Relaxed structures: I4/m Ta4N5(001) on Fm-3m Cu(111)

2 cells of Ta4N5(001) on 17 of Cu(111), with [100] along [2-31]; the film is strained by +3.1% and −3.0% in the plane and +0.1% along its normal. The learned potential PET-MAD placed the film on the substrate, for up to three pairs of terminations. DFT then relaxed up to 6 Å on each side of the interface, with the rest of the substrate held and the rest of the film rigid, and the same atoms of each slab alone.

The interface (102 Cu, 60 N and 48 Ta atoms), relaxed in r2SCAN+rVV10:
210
Lattice="-1.262 6.5574 0 -13.8817 -2.1858 0 0 0 38.4" pbc="T T F"
Cu -12.619 -1.462 7.521
Cu -10.095 -1.462 7.521
Cu -13.881 0.724 7.521
Cu -11.357 0.724 7.521
Cu -8.833 0.724 7.521
Cu -6.309 0.724 7.521
Cu -3.785 0.724 7.521
Cu -1.261 0.724 7.521
Cu -12.619 2.91 7.521
Cu -10.095 2.91 7.521
Cu -7.571 2.909 7.521
Cu -5.047 2.91 7.521
Cu -2.523 2.909 7.521
Cu -8.833 5.095 7.521
Cu -6.309 5.095 7.521
Cu -3.785 5.095 7.521
Cu -1.261 5.095 7.521
Cu -13.882 -0.734 9.549
Cu -11.358 -0.734 9.549
Cu -8.834 -0.734 9.549
Cu -6.31 -0.734 9.549
Cu -12.62 1.452 9.549
Cu -10.096 1.452 9.549
Cu -7.572 1.452 9.549
Cu -5.048 1.452 9.549
Cu -2.524 1.452 9.549
Cu -13.882 3.638 9.549
Cu -11.358 3.638 9.549
Cu -8.834 3.638 9.549
Cu -6.31 3.638 9.549
Cu -3.786 3.638 9.549
Cu -1.262 3.638 9.549
Cu -5.048 5.824 9.549
Cu -2.524 5.824 9.549
Cu -13.877 -2.184 11.581
Cu -12.615 0.002 11.581
Cu -10.091 0.002 11.581
Cu -7.567 0.002 11.581
Cu -5.043 0.002 11.581
Cu -2.519 0.002 11.581
Cu -13.877 2.188 11.581
Cu -11.353 2.188 11.581
Cu -8.829 2.188 11.581
Cu -6.305 2.188 11.581
Cu -3.781 2.188 11.581
Cu -1.257 2.188 11.581
Cu -12.615 4.374 11.581
Cu -10.091 4.374 11.581
Cu -7.567 4.374 11.581
Cu -5.043 4.374 11.581
Cu -2.519 4.374 11.581
Cu -12.6 -1.449 13.645
Cu -10.077 -1.444 13.646
Cu -13.894 0.729 13.608
Cu -11.354 0.724 13.637
Cu -3.813 0.716 13.619
Cu -1.284 0.718 13.616
Cu -6.302 0.757 13.647
Cu -12.64 2.93 13.624
Cu -10.119 2.903 13.61
Cu -7.545 2.908 13.647
Cu -2.537 2.933 13.637
Cu -8.851 5.107 13.601
Cu -6.321 5.08 13.621
Cu -1.247 5.132 13.634
Cu -8.816 0.754 13.659
Cu -5.013 2.927 13.675
Cu -3.767 5.082 13.671
Cu -13.914 -0.743 15.609
Cu -6.353 -0.728 15.599
Cu -12.655 1.468 15.617
Cu -2.588 1.457 15.599
Cu -11.405 3.628 15.647
Cu -8.859 3.618 15.575
Cu -1.282 3.692 15.627
Cu -5.072 5.785 15.632
Cu -11.298 -0.741 15.715
Cu -8.812 -0.665 15.712
Cu -10.111 1.449 15.698
Cu -5.029 1.504 15.75
Cu -6.246 3.623 15.724
Cu -2.481 5.826 15.717
Cu -7.517 1.463 15.795
Cu -13.886 3.709 15.782
Cu -3.756 3.661 15.941
Cu -12.648 0.001 17.542
Cu -1.333 2.215 17.498
Cu -10.141 4.346 17.543
Cu -7.609 4.334 17.512
Cu -5.124 -0.025 17.566
Cu -2.544 -0.013 17.552
Cu -13.93 2.174 17.675
Cu -11.409 2.178 17.657
Cu -8.865 2.195 17.683
Cu -10.13 0.026 17.943
Cu -7.573 -0.118 17.971
Cu -0.076 0.117 17.966
Cu -3.807 2.091 17.998
Cu -6.362 2.214 18.039
Cu -12.64 4.346 17.959
Cu -5.099 4.439 17.994
Cu -2.523 4.341 18.071
N -7.357 -0.515 20.082
Ta -12.231 -0.421 20.109
N -10.307 0.292 20.099
N -0.262 0.543 20.069
Ta -5.273 0.604 20.093
N -13.44 1.217 20.126
N -3.41 1.455 20.088
Ta -1.518 2.248 20.105
N -6.529 2.312 20.148
N -9.32 3.179 20.127
N -12.453 4.116 20.101
Ta -7.358 4.336 20.107
N -2.344 4.275 20.149
Ta -10.506 4.832 20.106
N -5.462 5.121 20.088
Ta -3.612 5.973 20.091
Ta -8.438 1.241 20.207
Ta -14.314 3.161 20.202
N -12.194 -0.677 22.213
N -5.245 0.412 22.197
N -8.288 1.357 22.25
N -1.354 2.457 22.202
N -14.471 3.044 22.246
N -7.523 4.127 22.204
N -10.566 5.077 22.213
N -3.631 6.173 22.196
Ta -10.313 0.46 22.291
Ta -13.223 1.203 22.268
Ta -3.355 1.539 22.295
N -11.38 2.201 22.277
Ta -6.25 2.303 22.256
Ta -9.537 3.197 22.268
N -4.437 3.293 22.271
Ta -12.447 3.941 22.29
Ta -2.624 4.283 22.255
Ta -5.521 5.046 22.296
Ta -12.383 -0.622 24.326
Ta -5.428 0.478 24.315
Ta -8.364 1.206 24.327
Ta -1.43 2.298 24.319
Ta -14.393 3.194 24.327
Ta -7.446 4.289 24.319
Ta -10.374 5.022 24.327
Ta -3.446 6.107 24.316
N -7.271 -0.53 24.363
N -10.354 0.293 24.416
N -0.344 0.559 24.362
N -13.43 1.243 24.419
N -3.42 1.396 24.421
N -6.491 2.339 24.41
N -9.327 3.158 24.42
N -12.401 4.108 24.416
N -2.385 4.246 24.41
N -5.456 5.188 24.421
N -12.148 -0.648 26.506
N -5.207 0.444 26.506
Ta -10.259 0.474 26.514
Ta -13.23 1.2 26.517
N -8.291 1.374 26.505
Ta -3.318 1.567 26.514
N -11.38 2.198 26.494
Ta -6.289 2.293 26.517
N -1.35 2.467 26.505
N -14.465 3.024 26.503
Ta -9.532 3.196 26.518
N -4.439 3.291 26.494
Ta -12.497 3.93 26.51
N -7.524 4.117 26.503
Ta -2.591 4.289 26.518
Ta -5.556 5.023 26.51
N -10.608 5.053 26.505
N -3.667 6.146 26.505
N -7.278 -0.536 28.587
N -10.37 0.357 28.646
N -0.337 0.557 28.587
N -13.361 1.243 28.647
N -3.429 1.45 28.646
N -6.42 2.336 28.647
Ta -14.41 3.184 28.649
N -9.393 3.159 28.646
N -12.387 4.045 28.643
Ta -7.469 4.277 28.649
N -2.452 4.252 28.646
N -5.447 5.138 28.643
Ta -12.389 -0.684 28.652
Ta -5.448 0.409 28.652
Ta -8.344 1.216 28.65
Ta -1.403 2.308 28.65
Ta -10.376 5.078 28.65
Ta -3.436 6.171 28.65
Ta -10.24 0.416 30.618
Ta -13.354 1.081 30.628
Ta -3.299 1.509 30.618
Ta -6.413 2.173 30.628
Ta -9.404 3.317 30.627
Ta -12.516 3.982 30.617
Ta -2.464 4.41 30.627
Ta -5.575 5.075 30.617
N -12.133 -0.637 30.852
N -5.192 0.456 30.852
N -8.363 1.403 30.859
N -1.422 2.495 30.859
N -14.393 2.994 30.857
N -7.452 4.087 30.857
N -10.621 5.03 30.852
N -3.68 6.123 30.852
N -11.377 2.198 30.96
N -4.436 3.291 30.96

The strained slab of I4/m Ta4N5(001) alone (60 N and 48 Ta atoms), relaxed in r2SCAN+rVV10:
108
Lattice="-1.262 6.5574 0 -13.8817 -2.1858 0 0 0 25.6" pbc="T T F"
N -7.257 -0.527 7.23
N -0.317 0.566 7.23
N -10.311 0.293 7.415
N -13.477 1.215 7.443
N -3.37 1.386 7.415
N -6.536 2.308 7.443
N -9.239 3.195 7.443
N -12.404 4.117 7.414
N -2.299 4.288 7.443
N -5.463 5.21 7.414
Ta -12.217 -0.505 7.607
Ta -5.276 0.588 7.607
Ta -8.396 1.207 7.621
Ta -1.455 2.299 7.621
Ta -14.32 3.204 7.621
Ta -7.379 4.297 7.621
Ta -10.499 4.914 7.607
Ta -3.558 6.007 7.607
N -12.178 -0.657 9.591
N -5.237 0.436 9.591
Ta -10.287 0.482 9.632
Ta -13.19 1.239 9.611
N -8.267 1.326 9.59
Ta -3.346 1.575 9.632
N -11.358 2.206 9.638
Ta -6.249 2.332 9.611
N -1.326 2.419 9.59
N -14.45 3.083 9.59
Ta -9.526 3.172 9.61
N -4.418 3.299 9.638
Ta -12.431 3.93 9.632
N -7.509 4.176 9.59
Ta -2.585 4.265 9.61
Ta -5.49 5.023 9.632
N -10.54 5.068 9.592
N -3.599 6.161 9.592
Ta -12.356 -0.615 11.679
N -7.256 -0.526 11.735
Ta -5.415 0.478 11.679
N -0.315 0.567 11.735
Ta -8.333 1.205 11.686
Ta -1.392 2.298 11.686
Ta -14.383 3.206 11.687
Ta -7.442 4.299 11.687
Ta -10.358 5.026 11.681
Ta -3.417 6.119 11.681
N -10.321 0.297 11.777
N -13.408 1.245 11.77
N -3.38 1.39 11.777
N -6.467 2.338 11.77
N -9.308 3.165 11.77
N -12.394 4.112 11.776
N -2.367 4.258 11.77
N -5.453 5.205 11.776
N -11.358 2.204 13.848
N -4.418 3.297 13.848
N -12.127 -0.643 13.86
N -5.186 0.45 13.86
Ta -10.238 0.479 13.867
Ta -13.209 1.205 13.87
N -8.27 1.379 13.858
Ta -3.297 1.572 13.867
Ta -6.268 2.298 13.87
N -1.329 2.472 13.858
N -14.444 3.03 13.857
Ta -9.511 3.201 13.871
Ta -12.476 3.936 13.863
N -7.503 4.122 13.857
Ta -2.57 4.294 13.871
Ta -5.535 5.029 13.863
N -10.587 5.058 13.858
N -3.646 6.151 13.858
N -7.257 -0.53 15.94
N -0.316 0.563 15.94
Ta -12.368 -0.678 16.006
N -10.349 0.362 16
Ta -5.427 0.415 16.006
N -13.34 1.248 16
Ta -8.323 1.221 16.003
N -3.408 1.455 16
N -6.399 2.341 16
Ta -1.382 2.314 16.003
Ta -14.389 3.189 16.002
N -9.372 3.164 16
N -12.366 4.05 15.997
Ta -7.448 4.282 16.002
N -2.431 4.257 16
Ta -10.355 5.084 16.004
N -5.425 5.143 15.997
Ta -3.414 6.177 16.004
Ta -10.219 0.421 17.972
Ta -13.333 1.086 17.981
Ta -3.278 1.514 17.972
Ta -6.392 2.179 17.981
Ta -9.383 3.323 17.98
Ta -12.495 3.987 17.97
Ta -2.442 4.416 17.98
Ta -5.554 5.08 17.97
N -12.111 -0.631 18.205
N -5.17 0.462 18.205
N -8.342 1.408 18.213
N -1.401 2.501 18.213
N -14.372 3 18.21
N -7.431 4.093 18.21
N -10.6 5.036 18.206
N -3.659 6.129 18.206
N -11.356 2.203 18.314
N -4.415 3.296 18.314
